Relaxed structures from a DFT study of Ru at the coincidence interface of Mo(110) with β-Si3N4(0001)

They can include metastable forms and reference structures, such as a clean host or a free molecule. Learned potentials proposed many of the starting structures, and made any amorphous part.

A slab (Mo89N64RuSi48), relaxed in r2SCAN with the first 43 atoms held:
202
Lattice="0 7.7175 0 -13.6428 0 0 0 0 36.51" pbc="T T F"
N -2.222 1.028 15.489
N -11.529 1.501 15.456
N -6.637 1.457 15.515
Si -1.19 2.458 15.539
N -9.056 4.964 15.523
N -4.761 5.199 15.489
N -13.46 5.405 15.544
Si -8.401 1.648 15.637
Si -4.013 3.615 15.604
N -2.261 3.849 15.639
Si -1.586 5.47 15.646
Si -10.848 7.625 15.613
Si -7.99 6.339 15.655
N -9.079 0.025 15.752
Si -12.052 2.371 16.849
Si -2.784 0.249 16.934
Si -5.623 1.343 16.92
N -0.108 2.521 16.851
Si -5.175 6.053 16.932
N -4.514 7.683 16.855
N -8.998 2.539 17.006
N -4.45 2.666 16.996
N -11.335 4.028 17.02
Si -9.538 4.213 17.011
Si -12.49 5.491 16.966
N -6.906 6.341 17.044
N -11.491 6.929 17.059
N -2.11 6.243 17.164
Mo -10.009 7.399 18.808
Mo -0.08 2.378 18.908
Mo -10.734 2.497 18.911
Mo -8.019 2.453 18.875
Mo -2.741 2.455 18.899
Mo -0.84 5.131 18.929
Mo -3.559 5.167 18.913
Mo -12.633 7.645 18.93
Mo -7.268 7.608 18.887
Mo -5.392 2.706 18.978
Mo -6.336 5.132 18.998
Mo -1.684 7.586 19.049
Mo -4.545 7.692 19.109
Mo -11.815 4.852 19.179
Mo -9.018 5.067 19.243
N -2.411 3.793 6.496
N -9.098 0.028 6.713
N -1.874 0.23 6.808
N -11.558 1.437 6.895
N -6.64 1.445 6.904
N -9.15 4.947 6.908
N -4.887 5.223 6.893
Si -10.787 0.058 7.145
Si -8.218 1.483 7.146
Si -3.953 3.921 7.079
N -0.085 5.213 7.13
Si -8.269 6.264 7.15
Si -1.345 6.434 7.176
Si -0.993 3.717 7.251
N -4.593 0.026 8.236
Si -5.609 1.453 8.237
Si -12.1 2.283 8.24
Si -5.3 6.111 8.23
Si -2.848 0.13 8.269
N -0.218 2.625 8.312
N -4.471 2.808 8.323
N -11.4 3.898 8.256
Si -9.632 4.082 8.263
N -8.932 2.447 8.364
Si -12.441 5.277 8.38
N -7.088 6.366 8.372
N -11.387 6.698 8.35
N -2.231 6.223 8.601
N -2.277 1.004 9.722
Si -1.247 2.401 9.744
N -2.271 3.824 9.748
N -9.125 0.025 9.761
N -11.676 1.431 9.754
N -6.596 1.494 9.77
Si -8.353 1.641 9.828
Si -4.068 3.679 9.781
N -9.121 4.884 9.785
N -4.856 5.258 9.766
N -13.419 5.353 9.849
Si -8.071 6.301 9.833
Si -10.896 7.574 9.832
Si -1.565 5.426 9.914
N -4.567 0.004 11.195
Si -2.807 0.184 11.187
Si -5.607 1.429 11.199
Si -12.132 2.286 11.191
N -0.251 2.418 11.191
N -4.537 2.831 11.228
N -11.396 3.889 11.229
Si -9.633 4.071 11.232
Si -5.298 6.115 11.199
N -8.873 2.477 11.257
Si -12.431 5.311 11.273
N -7.071 6.307 11.256
N -2.059 6.304 11.318
N -11.371 6.725 11.268
N -2.283 1.023 12.634
N -11.609 1.448 12.632
Si -1.235 2.44 12.641
N -4.816 5.254 12.648
N -9.089 0.032 12.725
N -6.601 1.466 12.653
Si -8.361 1.639 12.706
Si -4.037 3.67 12.676
N -2.274 3.861 12.685
N -9.107 4.912 12.673
N -13.426 5.346 12.71
Si -1.559 5.468 12.747
Si -8.046 6.323 12.715
Si -10.847 7.578 12.707
Si -12.103 2.324 14.05
N -4.564 0 14.109
Si -2.804 0.191 14.077
Si -5.608 1.426 14.087
N -8.862 2.483 14.148
N -0.224 2.45 14.062
N -4.523 2.81 14.117
N -11.38 3.932 14.144
Si -9.604 4.088 14.126
Si -12.423 5.352 14.133
Si -5.284 6.102 14.091
N -7.044 6.315 14.151
N -2.078 6.306 14.178
N -11.357 6.758 14.162
Mo -11.741 1.157 21.085
Mo -9.004 1.203 21.112
Mo -1.758 3.775 21.107
Mo -13.569 6.318 21.148
Mo -6.293 1.242 21.183
Mo -3.562 1.244 21.164
Mo -0.846 1.194 21.208
Mo -12.667 3.711 21.195
Mo -7.189 3.771 21.233
Mo -4.473 3.814 21.183
Mo -10.84 6.348 21.191
Mo -2.661 6.338 21.18
Mo -8.094 6.414 21.23
Mo -5.404 6.361 21.188
Mo -9.902 3.726 21.253
Mo -13.572 2.465 23.396
Mo -10.839 2.47 23.406
Mo -8.106 2.479 23.42
Mo -5.372 2.493 23.409
Mo -2.654 2.499 23.402
Mo -11.758 5.054 23.411
Mo -9.028 5.066 23.43
Mo -6.298 5.06 23.417
Mo -3.564 5.066 23.401
Mo -0.835 5.053 23.396
Mo -12.653 7.62 23.409
Mo -9.944 7.636 23.399
Mo -7.203 7.644 23.401
Mo -4.471 7.642 23.412
Mo -1.746 7.631 23.393
Mo -11.754 1.196 25.63
Mo -9.023 1.201 25.642
Mo -6.293 1.207 25.648
Mo -3.559 1.204 25.63
Mo -0.834 1.203 25.625
Mo -12.658 3.771 25.634
Mo -9.932 3.767 25.637
Mo -7.201 3.776 25.642
Mo -4.468 3.783 25.635
Mo -1.742 3.773 25.627
Mo -13.574 6.344 25.632
Mo -10.843 6.347 25.644
Mo -8.117 6.347 25.639
Mo -5.382 6.355 25.637
Mo -2.654 6.351 25.636
Mo -13.57 2.486 27.874
Mo -10.841 2.491 27.883
Mo -8.107 2.487 27.887
Mo -5.367 2.505 27.86
Mo -2.654 2.479 27.876
Mo -11.752 5.063 27.876
Mo -9.019 5.065 27.887
Mo -6.293 5.06 27.885
Mo -3.565 5.06 27.879
Mo -0.836 5.056 27.877
Mo -12.662 7.634 27.879
Mo -9.934 7.641 27.881
Mo -7.215 7.619 27.862
Mo -4.483 7.633 27.884
Mo -1.748 7.632 27.879
Ru -6.293 1.2 29.9
Mo -11.75 1.207 30.012
Mo -9.035 1.222 30.012
Mo -3.551 1.187 30.012
Mo -0.841 1.2 30.012
Mo -12.656 3.774 30.008
Mo -9.921 3.772 30.006
Mo -7.216 3.797 30.011
Mo -4.483 3.764 29.987
Mo -1.748 3.76 29.997
Mo -13.574 6.349 30.005
Mo -5.367 6.329 30.011
Mo -10.835 6.366 30.004
Mo -8.101 6.358 29.988
Mo -2.669 6.352 30.003

A slab (Mo90N64RuSi48), relaxed in r2SCAN with the first 43 atoms held:
203
Lattice="0 7.7175 0 -13.6428 0 0 0 0 36.51" pbc="T T F"
N -2.222 1.028 15.489
N -11.529 1.501 15.456
N -6.637 1.457 15.515
Si -1.19 2.458 15.539
N -9.056 4.964 15.523
N -4.761 5.199 15.489
N -13.46 5.405 15.544
Si -8.401 1.648 15.637
Si -4.013 3.615 15.604
N -2.261 3.849 15.639
Si -1.586 5.47 15.646
Si -10.848 7.625 15.613
Si -7.99 6.339 15.655
N -9.079 0.025 15.752
Si -12.052 2.371 16.849
Si -2.784 0.249 16.934
Si -5.623 1.343 16.92
N -0.108 2.521 16.851
Si -5.175 6.053 16.932
N -4.514 7.683 16.855
N -8.998 2.539 17.006
N -4.45 2.666 16.996
N -11.335 4.028 17.02
Si -9.538 4.213 17.011
Si -12.49 5.491 16.966
N -6.906 6.341 17.044
N -11.491 6.929 17.059
N -2.11 6.243 17.164
Mo -10.009 7.399 18.808
Mo -0.08 2.378 18.908
Mo -10.734 2.497 18.911
Mo -8.019 2.453 18.875
Mo -2.741 2.455 18.899
Mo -0.84 5.131 18.929
Mo -3.559 5.167 18.913
Mo -12.633 7.645 18.93
Mo -7.268 7.608 18.887
Mo -5.392 2.706 18.978
Mo -6.336 5.132 18.998
Mo -1.684 7.586 19.049
Mo -4.545 7.692 19.109
Mo -11.815 4.852 19.179
Mo -9.018 5.067 19.243
N -2.41 3.797 6.497
N -9.098 0.029 6.713
N -1.873 0.229 6.809
N -11.558 1.438 6.895
N -6.64 1.445 6.904
N -9.15 4.947 6.908
N -4.887 5.223 6.893
Si -10.786 0.059 7.145
Si -8.218 1.483 7.146
Si -3.953 3.922 7.079
N -0.085 5.214 7.13
Si -8.269 6.264 7.151
Si -1.349 6.431 7.174
Si -0.992 3.718 7.252
N -4.593 0.026 8.236
Si -5.609 1.452 8.237
Si -12.1 2.283 8.24
Si -5.3 6.111 8.231
Si -2.848 0.13 8.269
N -0.217 2.625 8.312
N -4.47 2.808 8.323
N -11.4 3.899 8.256
Si -9.632 4.082 8.263
N -8.932 2.447 8.364
Si -12.441 5.278 8.379
N -7.088 6.367 8.373
N -11.386 6.699 8.35
N -2.233 6.223 8.601
N -2.277 1.004 9.722
Si -1.247 2.401 9.744
N -2.271 3.824 9.749
N -9.125 0.025 9.761
N -11.676 1.431 9.754
N -6.596 1.494 9.77
Si -8.353 1.641 9.828
Si -4.068 3.679 9.782
N -9.121 4.884 9.786
N -4.857 5.258 9.766
N -13.419 5.354 9.849
Si -8.071 6.301 9.833
Si -10.896 7.575 9.833
Si -1.565 5.426 9.914
N -4.567 0.004 11.195
Si -2.807 0.184 11.187
Si -5.607 1.429 11.199
Si -12.131 2.286 11.191
N -0.251 2.418 11.191
N -4.537 2.831 11.229
N -11.397 3.889 11.229
Si -9.633 4.071 11.232
Si -5.298 6.115 11.2
N -8.873 2.476 11.257
Si -12.431 5.311 11.273
N -7.071 6.307 11.256
N -2.06 6.304 11.318
N -11.371 6.725 11.268
N -2.283 1.023 12.634
N -11.609 1.448 12.632
Si -1.235 2.44 12.641
N -4.817 5.254 12.648
N -9.089 0.032 12.725
N -6.601 1.466 12.653
Si -8.361 1.639 12.707
Si -4.037 3.67 12.676
N -2.274 3.861 12.685
N -9.107 4.912 12.673
N -13.426 5.346 12.71
Si -1.559 5.468 12.747
Si -8.046 6.323 12.715
Si -10.847 7.578 12.707
Si -12.103 2.324 14.05
N -4.564 0 14.109
Si -2.804 0.191 14.077
Si -5.608 1.426 14.087
N -0.224 2.45 14.062
N -8.862 2.483 14.148
N -4.523 2.81 14.117
N -11.38 3.932 14.144
Si -9.604 4.088 14.126
Si -12.423 5.352 14.133
Si -5.284 6.102 14.091
N -7.044 6.315 14.151
N -2.078 6.306 14.178
N -11.358 6.758 14.162
Mo -11.743 1.157 21.085
Mo -9.006 1.2 21.113
Mo -1.759 3.774 21.104
Mo -13.569 6.317 21.147
Mo -6.295 1.241 21.185
Mo -3.564 1.244 21.161
Mo -0.848 1.192 21.209
Mo -12.669 3.71 21.194
Mo -7.191 3.769 21.234
Mo -4.475 3.813 21.186
Mo -10.843 6.345 21.191
Mo -2.662 6.338 21.179
Mo -8.094 6.412 21.23
Mo -5.406 6.359 21.185
Mo -9.902 3.725 21.252
Mo -13.574 2.463 23.396
Mo -10.842 2.467 23.406
Mo -8.105 2.479 23.422
Mo -5.376 2.489 23.408
Mo -2.658 2.496 23.404
Mo -0.839 5.048 23.397
Mo -11.759 5.053 23.41
Mo -9.031 5.063 23.433
Mo -6.3 5.058 23.419
Mo -3.569 5.061 23.397
Mo -12.655 7.618 23.409
Mo -9.942 7.639 23.394
Mo -7.207 7.64 23.399
Mo -4.474 7.636 23.415
Mo -1.75 7.63 23.392
Mo -11.758 1.194 25.633
Mo -9.027 1.197 25.642
Mo -6.297 1.203 25.644
Mo -3.57 1.203 25.624
Mo -0.841 1.194 25.619
Mo -12.661 3.769 25.627
Mo -9.931 3.764 25.628
Mo -7.204 3.77 25.646
Mo -4.474 3.774 25.642
Mo -1.745 3.768 25.631
Mo -13.576 6.341 25.617
Mo -10.849 6.34 25.648
Mo -8.119 6.347 25.646
Mo -2.653 6.345 25.639
Mo -5.385 6.35 25.639
Mo -11.74 5.082 27.839
Mo -1.768 7.599 27.839
Mo -13.574 2.482 27.874
Mo -10.852 2.495 27.883
Mo -8.121 2.488 27.88
Mo -5.384 2.478 27.879
Mo -2.652 2.47 27.878
Mo -3.567 5.038 27.871
Mo -9.026 5.061 27.882
Mo -6.295 5.054 27.884
Mo -0.829 5.052 27.878
Mo -12.677 7.632 27.877
Mo -9.941 7.644 27.875
Mo -7.21 7.631 27.884
Mo -4.479 7.624 27.878
Mo -9.051 1.203 30.011
Mo -6.303 1.196 30.006
Mo -3.576 1.198 30.008
Mo -9.929 3.767 30.008
Mo -7.2 3.769 30.006
Mo -4.453 3.765 30.008
Mo -13.577 6.34 30.011
Mo -8.121 6.341 30.002
Mo -5.386 6.342 30
Mo -2.649 6.332 29.988
Mo -10.857 6.355 29.992
Mo -11.768 1.21 30.079
Mo -0.86 1.173 30.058
Mo -12.645 3.792 30.059
Mo -1.738 3.759 30.075
Ru -13.58 2.485 31.802

A slab (Mo90N64RuSi48), relaxed in r2SCAN with the first 43 atoms held:
203
Lattice="0 7.7175 0 -13.6428 0 0 0 0 36.51" pbc="T T F"
N -2.222 1.028 15.489
N -11.529 1.501 15.456
N -6.637 1.457 15.515
Si -1.19 2.458 15.539
N -9.056 4.964 15.523
N -4.761 5.199 15.489
N -13.46 5.405 15.544
Si -8.401 1.648 15.637
Si -4.013 3.615 15.604
N -2.261 3.849 15.639
Si -1.586 5.47 15.646
Si -10.848 7.625 15.613
Si -7.99 6.339 15.655
N -9.079 0.025 15.752
Si -12.052 2.371 16.849
Si -2.784 0.249 16.934
Si -5.623 1.343 16.92
N -0.108 2.521 16.851
Si -5.175 6.053 16.932
N -4.514 7.683 16.855
N -8.998 2.539 17.006
N -4.45 2.666 16.996
N -11.335 4.028 17.02
Si -9.538 4.213 17.011
Si -12.49 5.491 16.966
N -6.906 6.341 17.044
N -11.491 6.929 17.059
N -2.11 6.243 17.164
Mo -10.009 7.399 18.808
Mo -0.08 2.378 18.908
Mo -10.734 2.497 18.911
Mo -8.019 2.453 18.875
Mo -2.741 2.455 18.899
Mo -0.84 5.131 18.929
Mo -3.559 5.167 18.913
Mo -12.633 7.645 18.93
Mo -7.268 7.608 18.887
Mo -5.392 2.706 18.978
Mo -6.336 5.132 18.998
Mo -1.684 7.586 19.049
Mo -4.545 7.692 19.109
Mo -11.815 4.852 19.179
Mo -9.018 5.067 19.243
Ru -0.098 1.176 6.58
N -2.299 4.256 6.61
N -9.233 0.103 6.7
Si -11.173 7.536 6.697
N -1.722 0.029 6.833
N -6.702 1.481 6.917
Si -0.747 3.466 6.885
N -9.158 4.983 6.929
N -4.879 5.33 6.853
N -11.871 1.409 7.03
Si -8.295 1.47 7.147
Si -3.934 4.057 7.095
N -0.021 5.086 7.093
Si -1.559 5.918 7.077
Si -8.391 6.378 7.146
N -4.566 0.065 8.202
Si -5.62 1.491 8.198
Si -5.358 6.167 8.211
Si -2.812 0.07 8.31
N -0.233 2.528 8.344
N -4.418 2.854 8.253
N -11.387 3.935 8.309
Si -9.619 4.122 8.277
N -7.126 6.418 8.343
N -11.476 6.746 8.335
Si -12.056 2.363 8.415
N -8.984 2.465 8.367
Si -12.46 5.31 8.352
N -2.254 6.188 8.612
N -2.27 0.985 9.723
N -6.588 1.53 9.747
N -4.89 5.272 9.737
N -9.12 0.034 9.76
N -11.62 1.453 9.815
Si -8.368 1.653 9.811
Si -1.274 2.405 9.777
Si -4.07 3.699 9.773
N -2.295 3.814 9.805
N -9.111 4.903 9.802
N -13.439 5.315 9.845
Si -8.074 6.326 9.825
Si -10.895 7.563 9.762
Si -1.563 5.398 9.923
N -4.572 0.008 11.184
Si -2.814 0.174 11.197
Si -5.615 1.439 11.184
Si -12.12 2.293 11.235
N -0.25 2.416 11.205
N -4.546 2.84 11.213
Si -9.63 4.081 11.235
Si -5.311 6.12 11.19
N -11.375 6.735 11.246
N -8.868 2.486 11.256
N -11.396 3.898 11.251
Si -12.432 5.323 11.26
N -7.072 6.322 11.253
N -2.064 6.3 11.319
N -2.288 1.025 12.635
N -6.601 1.468 12.646
N -4.819 5.257 12.639
N -9.091 0.035 12.726
N -11.607 1.447 12.656
Si -8.364 1.642 12.7
Si -1.237 2.444 12.651
Si -4.039 3.672 12.67
N -2.276 3.862 12.702
N -9.104 4.917 12.68
N -13.427 5.351 12.708
Si -1.557 5.469 12.749
Si -8.048 6.33 12.712
Si -10.848 7.572 12.689
N -4.566 0 14.107
Si -2.807 0.191 14.078
Si -5.611 1.427 14.081
Si -12.103 2.327 14.059
N -8.861 2.484 14.149
N -0.224 2.451 14.069
N -4.526 2.812 14.114
Si -9.604 4.089 14.125
Si -12.421 5.356 14.128
Si -5.286 6.102 14.086
N -11.381 3.934 14.153
N -7.044 6.317 14.151
N -2.079 6.307 14.181
N -11.356 6.758 14.16
Mo -11.741 1.157 21.085
Mo -9.005 1.201 21.11
Mo -1.759 3.776 21.105
Mo -13.568 6.318 21.148
Mo -6.294 1.241 21.183
Mo -3.562 1.245 21.162
Mo -0.847 1.193 21.209
Mo -12.669 3.71 21.194
Mo -7.19 3.77 21.233
Mo -4.474 3.813 21.184
Mo -10.841 6.346 21.191
Mo -2.662 6.338 21.179
Mo -8.094 6.413 21.231
Mo -5.404 6.36 21.187
Mo -9.902 3.725 21.252
Mo -13.573 2.464 23.394
Mo -10.84 2.468 23.404
Mo -8.106 2.479 23.422
Mo -5.373 2.492 23.408
Mo -2.656 2.498 23.402
Mo -11.759 5.054 23.41
Mo -9.029 5.063 23.431
Mo -6.299 5.058 23.419
Mo -3.565 5.067 23.401
Mo -0.835 5.051 23.394
Mo -12.655 7.618 23.407
Mo -9.943 7.636 23.399
Mo -7.205 7.642 23.4
Mo -4.473 7.639 23.413
Mo -1.747 7.632 23.392
Mo -11.754 1.195 25.629
Mo -9.023 1.199 25.642
Mo -6.294 1.205 25.641
Mo -3.562 1.203 25.63
Mo -0.836 1.2 25.624
Mo -12.661 3.769 25.632
Mo -9.935 3.769 25.634
Mo -7.202 3.774 25.643
Mo -4.473 3.777 25.641
Mo -1.745 3.771 25.627
Mo -13.573 6.343 25.63
Mo -10.843 6.345 25.643
Mo -8.116 6.349 25.645
Mo -2.653 6.345 25.633
Mo -5.383 6.354 25.639
Mo -13.572 2.485 27.871
Mo -10.844 2.488 27.879
Mo -8.117 2.487 27.88
Mo -5.381 2.485 27.879
Mo -2.653 2.485 27.873
Mo -11.754 5.057 27.874
Mo -9.023 5.062 27.883
Mo -6.294 5.058 27.88
Mo -3.565 5.058 27.875
Mo -0.837 5.058 27.875
Mo -12.664 7.632 27.875
Mo -9.937 7.631 27.878
Mo -7.204 7.634 27.881
Mo -4.475 7.63 27.877
Mo -1.748 7.63 27.874
Mo -11.757 1.201 30.003
Mo -9.026 1.202 30.006
Mo -6.294 1.199 30.003
Mo -3.562 1.201 30.005
Mo -0.838 1.202 30.004
Mo -12.661 3.774 30.005
Mo -9.937 3.772 30.005
Mo -7.202 3.774 30.004
Mo -4.47 3.773 30.003
Mo -1.743 3.774 29.999
Mo -13.573 6.344 30.002
Mo -10.844 6.348 30.007
Mo -8.117 6.344 30.005
Mo -5.384 6.346 30.004
Mo -2.655 6.347 30.001
